Relaxed crystal structures

W2TeSe3 (P3m1), relaxed in r2SCAN+rVV10:
{"group": "P3m1", "cell": {"a": 3.356, "c": 13.418}, "sites": [["W", "1b", "1/3", "2/3", 0.25], ["Se", "1c", "2/3", "1/3", 0.1283], ["Te", "1c", "2/3", "1/3", 0.3905], ["Se", "1b", "1/3", "2/3", 0.643], ["W", "1c", "2/3", "1/3", 0.7656], ["Se", "1b", "1/3", "2/3", 0.8884]]}

W3TeSe5 (R3m), relaxed in r2SCAN+rVV10:
{"group": "R3m", "cell": {"a": 3.338, "c": 59.988}, "sites": [["W", "3a", 0, 0, 0], ["W", "3a", 0, 0, 0.7823], ["W", "3a", 0, 0, 0.558], ["Te", "3a", 0, 0, 0.6982], ["Se", "3a", 0, 0, 0.6393], ["Se", "3a", 0, 0, 0.0881], ["Se", "3a", 0, 0, 0.1432], ["Se", "3a", 0, 0, 0.9189], ["Se", "3a", 0, 0, 0.8638]]}

Th2TeSe3 (Pmn21), relaxed in r2SCAN+rVV10:
{"group": "Pmn2_1", "cell": {"a": 4.44, "b": 7.841, "c": 9.213}, "sites": [["Th", "2a", 0, 0.01, 0.125], ["Th", "2a", 0, 0.5268, 0.367], ["Se", "2a", 0, 0.896, 0.43], ["Se", "2a", 0, 0.3913, 0.0641], ["Te", "2a", 0, 0.7786, 0.8331], ["Se", "2a", 0, 0.2811, 0.6612]]}

ThTeSe (P-62m), relaxed in r2SCAN+rVV10:
{"group": "P-62m", "cell": {"a": 7.974, "c": 4.554}, "sites": [["Th", "1b", 0, 0, 0.5], ["Th", "2c", "1/3", "2/3", 0], ["Se", "3f", 0.2568, 0, 0], ["Te", "3g", 0.5939, 0, 0.5]]}

W3TeSe5 (P-62m), relaxed in r2SCAN+rVV10:
{"group": "P-62m", "cell": {"a": 5.783, "c": 13.404}, "sites": [["W", "3f", 0.3468, 0, 0], ["Te", "2e", 0, 0, 0.1358], ["Se", "4h", "1/3", "2/3", 0.1252], ["W", "1b", 0, 0, 0.5], ["W", "2d", "1/3", "2/3", 0.5], ["Se", "6i", 0.3339, 0, 0.3768]]}
